Computed properties of MgZnHf4In6 (C2/m)

This crystal was built from MgHf2In3 (Cmmm; itself a constructed crystal) by replacing 50% of the Mg by Zn in an ordered pattern.

Method
We optimised the atoms and lattice with plane-wave r2SCAN, keeping the symmetry. For comparison we relaxed it with the hybrid HSE06 and PBEsol.

Computing times, on virtual CPUs of a shared Intel Xeon server
Method | k-points | One run
r2SCAN | 6×6×5 | 3.2 min on 2 CPUs
PBEsol | 6×6×5 | 5.2 min on 1 CPU
r2SCAN+SOC | 6×6×5 | 5.8 min on 4 CPUs
HSE06 | 6×6×5 | 3.1 min on 12 CPUs
One run is the wall time to compute the 12-atom cell from scratch, at fixed geometry with those k-points, plus any analysis of its bands, orbitals and charges, which differs between methods.

HSE06 tends to make a metal's bands too wide and its moments too large, so a GGA is often nearer to measurement. The density of states is a broadened average over interpolated bands, and can be 20% or more from the value at the Fermi level itself.

Structure
The crystal is monoclinic (C2/m). Its primitive cell in extended XYZ format, in Å:
12
Lattice="4.2184 0.0037 4.4125 -4.2184 -0.0037 4.4125 2.1031 -6.7149 0" pbc="T T T"
Zn 0 0 0
Mg 0 0 4.412
In 2.109 0.002 2.206
In -2.109 -0.002 2.206
In -2.082 -2.281 4.412
In 2.079 -2.278 4.412
In 0.024 -4.437 4.412
In 4.185 -4.434 4.412
Hf 2.104 -4.56 2.165
Hf 2.104 -4.56 6.66
Hf -0.001 -2.155 6.66
Hf -0.001 -2.155 2.165

Properties
Formation energy (eV/atom): r2SCAN gives −0.244, HSE06 gives −0.234, PBEsol gives −0.215
Volume per atom (Å³): r2SCAN gives 20.84, HSE06 gives 21.01, PBEsol gives 20.38
Bulk modulus (GPa): PBEsol gives 96
Density of states within 0.4 eV of E_F (states/eV per atom): r2SCAN gives 0.36, HSE06 gives 0.31, PBEsol gives 0.39

It has no band gap in r2SCAN, and the states at the Fermi level are mainly Hf d. It has none in HSE06 either.

Stability
At 0 K, r2SCAN finds no imaginary vibration at the zone centre. Its r2SCAN energy of mixing from MgHf2In3 and ZnHf2In3 in the Cmmm structure is +4 meV/atom.